Relaxed structures: Si0.0625Ge0.84375Sn0.09375/Si on Si0.78125Ge0.21875(001)

Each layer is strained to the substrate's lattice, and an alloy is one quasirandom cell.

Bulk Si0.0625Ge0.84375Sn0.09375, strained in its (001) plane (27 Ge, 2 Si and 3 Sn atoms), relaxed in r2SCAN+rVV10:
32
Lattice="7.7499 0 0 0 7.7499 0 0 0 11.8136" pbc="T T T"
Ge 3.87 3.949 0.818
Ge 0.005 3.953 0.815
Ge 0.001 7.676 0.821
Ge 3.874 7.675 0.822
Ge 1.951 7.725 2.249
Ge 5.799 7.725 2.246
Ge 1.935 3.896 2.272
Ge 5.815 3.895 2.269
Ge 1.931 1.919 3.7
Ge 5.82 1.914 3.704
Ge 1.957 5.826 3.712
Ge 5.793 5.829 3.715
Si 0.004 1.841 5.094
Ge 0.003 5.9 5.087
Ge 3.872 1.932 5.187
Ge 3.872 5.814 5.176
Ge 0.029 0.004 6.608
Ge 3.874 3.896 6.633
Sn 7.748 3.865 6.593
Ge 3.849 7.727 6.644
Ge 2.012 3.919 8.15
Si 1.933 7.713 8.059
Ge 5.82 7.712 8.06
Ge 5.736 3.923 8.15
Ge 1.951 1.889 9.414
Ge 5.798 1.923 9.443
Ge 5.803 5.837 9.635
Ge 1.946 5.862 9.608
Sn 0.007 1.936 11.057
Sn 3.867 1.92 11.078
Ge 0.005 5.82 11.092
Ge 3.868 5.832 11.107

A superlattice of the two layers (42 Ge, 51 Si and 3 Sn atoms), relaxed in r2SCAN:
96
Lattice="7.7499 0 0 0 7.7499 0 0 0 33.9044" pbc="T T T"
Ge 3.875 0.012 0.714
Ge 0 0.004 0.76
Ge 3.879 3.857 0.775
Ge 7.747 3.864 0.769
Ge 1.963 0.013 2.188
Ge 5.787 0.013 2.188
Ge 1.935 3.853 2.231
Ge 5.816 3.853 2.245
Ge 1.961 5.828 3.627
Ge 5.79 5.835 3.637
Ge 1.933 1.912 3.698
Ge 5.818 1.904 3.708
Ge 0.005 5.903 5.023
Si 0.006 1.836 5.09
Ge 3.871 5.815 5.119
Ge 3.871 1.93 5.186
Ge 3.873 3.909 6.612
Sn 7.748 3.879 6.569
Ge 0.031 7.738 6.586
Ge 3.847 7.712 6.622
Si 1.934 7.705 8.043
Ge 5.819 7.706 8.045
Ge 2.013 3.926 8.139
Ge 5.733 3.932 8.14
Ge 1.956 1.885 9.401
Ge 5.792 1.921 9.432
Ge 5.798 5.844 9.637
Ge 1.949 5.868 9.608
Sn 0.008 1.938 11.048
Sn 3.865 1.905 11.089
Ge 0.005 5.825 11.089
Ge 3.867 5.851 11.123
Ge 0.009 3.96 12.624
Ge 3.866 3.955 12.628
Ge 0 7.678 12.638
Ge 3.873 7.676 12.696
Ge 1.934 3.91 14.09
Ge 5.815 3.908 14.073
Ge 1.92 7.721 14.111
Ge 5.828 7.72 14.108
Ge 1.907 1.945 15.529
Ge 5.842 1.947 15.522
Ge 1.933 5.81 15.58
Ge 5.816 5.805 15.573
Ge 3.876 1.941 16.966
Si 7.748 1.945 16.97
Ge 3.877 5.811 17.019
Ge 7.748 5.807 17.025
Si 3.877 0.014 18.387
Si 7.748 0.039 18.366
Si -0.001 3.837 18.376
Si 3.875 3.862 18.392
Si 1.933 0.013 19.726
Si 5.817 0.014 19.729
Si 1.934 3.862 19.732
Si 5.816 3.862 19.734
Si 1.938 1.936 21.096
Si 5.812 1.937 21.098
Si 1.932 5.814 21.071
Si 5.819 5.813 21.072
Si 0 1.936 22.447
Si 3.875 1.937 22.446
Si 0 5.812 22.435
Si 3.875 5.813 22.423
Si 0 3.877 23.794
Si 3.875 3.879 23.789
Si 0 7.747 23.794
Si 3.875 7.745 23.789
Si 1.939 3.876 25.145
Si 5.812 3.876 25.145
Si 1.939 7.747 25.144
Si 5.811 7.747 25.144
Si 1.939 1.935 26.497
Si 5.811 1.935 26.497
Si 1.939 5.812 26.5
Si 5.812 5.812 26.5
Si 0.001 1.934 27.85
Si 0.001 5.813 27.849
Si 3.875 1.935 27.854
Si 3.875 5.812 27.854
Si 0.001 3.875 29.197
Si 3.875 3.874 29.206
Si 0.001 7.747 29.208
Si 3.875 7.747 29.21
Si 1.934 3.876 30.553
Si 5.817 3.876 30.553
Si 1.938 7.745 30.565
Si 5.813 7.745 30.563
Si 1.933 1.941 31.907
Si 5.818 1.94 31.905
Si 1.936 5.804 31.921
Si 5.815 5.805 31.919
Si 3.877 1.949 33.241
Si -0.001 1.937 33.261
Si -0.001 5.807 33.275
Si 3.877 5.796 33.267
